Relaxed surfaces of Sr2TmTaO6 (P21/c)

Miller indices refer to the conventional cell with roughly a = 5.8 Å, b = 5.8 Å, c = 10.0 Å, beta = 125.1°. A slab's termination, or an adsorbate's site, needn't be the most stable one. Unless it was free, the lattice is the bulk crystal's, which may come from another functional.

A (10-1) slab with OH added as an adsorbate (HO25Sr8Ta4Tm4, net moment 1 μB), relaxed in r2SCAN with the first 28 atoms held:
42
Lattice="5.8305 0 0 0 8.1926 0 0 0 26.6951" pbc="T T F"
O 0.865 4.064 6.804
O 1.189 0.066 6.912
O 3.16 6.316 7.36
Sr 5.716 6.144 7.493
Sr 5.703 2.067 7.684
Tm 2.678 4.15 7.71
O 3.109 1.922 7.812
Ta 2.756 8.151 7.916
O 4.636 8.065 8.784
O 4.643 4.333 9.076
O 1.709 4.38 9.567
O 1.932 7.957 9.569
O 0.205 2.166 10.217
Tm 5.8 0.031 10.61
Ta 5.828 4.103 10.605
Sr 2.766 2.098 10.712
Sr 3.127 6.068 10.714
O 5.758 6.061 11.007
O 4.269 3.794 11.811
O 4.124 0.312 11.949
O 1.208 3.822 12.246
O 1.354 0.34 12.384
O 2.843 6.266 13.188
Sr 5.681 2.035 13.483
Sr 0.211 6.259 13.481
Ta 2.912 0.03 13.59
Tm 2.885 4.103 13.585
O 3.121 1.968 13.978
O 4.65 7.964 14.581
O 4.815 4.366 14.698
O 1.795 7.984 15.202
O 1.72 4.298 15.356
O 0.109 2.132 16.134
Tm 5.684 8.172 16.316
Ta 5.716 4.146 16.374
Sr 2.7 2.256 16.525
O 0.128 6.093 16.73
Sr 2.706 5.88 16.91
O 3.641 0.039 17.363
O 4.2 3.988 17.429
O 1.314 3.895 17.96
H 0.873 3.837 18.81
